Ca4Pt4ZnCd (Pmmm)

Ca4Pt4ZnCd was modelled from Ca2Pt2Zn (Immm; itself a constructed crystal) by making a 1 + 1 superlattice of Zn and Cd (100) planes (on the ordered crystal's own axes).

How was it computed?
We optimised the atoms and lattice with plane-wave r2SCAN in our DFT code, keeping the symmetry. For comparison we relaxed it with the hybrid HSE06 (our DFT code), PBEsol (our DFT code) and the machine-learned potential PET-OMAD-S.

Computing times, on virtual CPUs of a shared AMD EPYC server
Method | k-points | One run
r2SCAN (our DFT code) | 8×6×4 | 2.4 min on 1 CPU
r2SCAN (GPAW) | 8×6×4 | not given
PBEsol (our DFT code) | 8×6×4 | 93 s on 1 CPU
TM (VASP) | 8×6×4 | not given
r2SCAN+SOC (our DFT code) | 8×6×4 | 2.3 min on 6 CPUs
HSE06 (our DFT code) | 8×6×4 | 91 s on 8 CPUs
PET-OMAD-S | n/a | under 1 s on 1 CPU
One run is the wall time to compute the 10-atom cell from scratch, at fixed geometry with those k-points, plus any analysis of its bands, orbitals and charges, which differs between methods.

HSE06 tends to make a metal's bands too wide and its moments too large, so a GGA is often nearer to measurement. The density of states is a broadened average over interpolated bands, and can be 20% or more from the value at the Fermi level itself. The k-mesh alone can make changes of about 3% in the density of states, so its trend here is hardly resolved.

What does the calculation predict?
Method | Formation energy (eV/atom) | Volume per atom (Å³) | Bulk modulus (GPa) | Density of states within 0.4 eV of E_F (states/eV per atom)
r2SCAN | −0.913 | 21.62 | n/a | 0.37
HSE06 | −0.905 | 21.95 | n/a | 0.32
PBEsol | −0.805 | 21.14 | n/a | 0.39
PET-OMAD-S | −0.803 | 21.12 | 83 | n/a

It has no band gap in r2SCAN. It has none in HSE06 either.

What is known of its stability?
At 0 K, PET-OMAD-S finds no imaginary vibration in a supercell of 40 atoms.

Where are the atoms?
The crystal is orthorhombic (Pmmm). Its primitive cell in POSCAR format:
Ca4Pt4ZnCd
1.0
0 0 -4.3411
0 -5.7811 0
-8.6162 0 0
Ca Cd Zn Pt
4 1 1 4
Direct
0 0 0.7032
0.5 0.5 0.196
0 0 0.2968
0.5 0.5 0.804
0 0.5 0.5
0.5 0 0
0 0.2591 0
0.5 0.7745 0.5
0 0.7409 0
0.5 0.2255 0.5